Relaxed structures from a DFT study of the gas-phase abstraction Ir(EtCp)(cod) + OH → Ir(cyclo[C(CHCH3)CHCHCHCH])(cod) + H2O; cod: 1,5-cyclooctadiene

They can include metastable forms and fragments. Learned potentials proposed many of the starting structures.

The reactants' complex (15 C, 22 H, 1 Ir and 1 O atoms, doublet), relaxed in ωB97X-D3(BJ):
39
pbc="F F F"
Ir -0.257 0.202 0.193
C 0.774 -3.293 1.097
H 0.861 -4.391 1.106
H -0.196 -3.01 1.533
H 0.771 -2.959 0.047
C 1.929 -2.644 1.874
H 2.889 -2.941 1.416
H 1.945 -3.018 2.911
C 1.839 -1.149 1.886
C 1.816 -0.32 0.689
H 2.333 -0.614 -0.229
C 1.633 1.04 1.122
H 1.907 1.933 0.56
C 1.543 1.013 2.561
H 1.363 1.885 3.193
C 1.669 -0.314 3.004
H 1.587 -0.656 4.038
C -2.265 0.501 -0.486
H -2.909 -0.006 0.239
C -1.714 1.735 -0.066
H -1.982 2.067 0.943
C -1.205 2.822 -0.991
H -0.641 3.539 -0.374
H -2.056 3.384 -1.419
C -0.289 2.273 -2.097
H 0.419 3.057 -2.407
H -0.866 2.023 -3
C 0.491 1.05 -1.62
H 1.576 1.194 -1.568
C 0.058 -0.29 -1.824
H 0.843 -1.05 -1.923
C -1.254 -0.683 -2.485
H -1.42 -1.751 -2.274
H -1.17 -0.594 -3.584
C -2.453 0.122 -1.951
H -2.622 1.025 -2.556
H -3.37 -0.479 -2.05
O -1.112 -0.265 1.898
H -0.465 -0.437 2.594
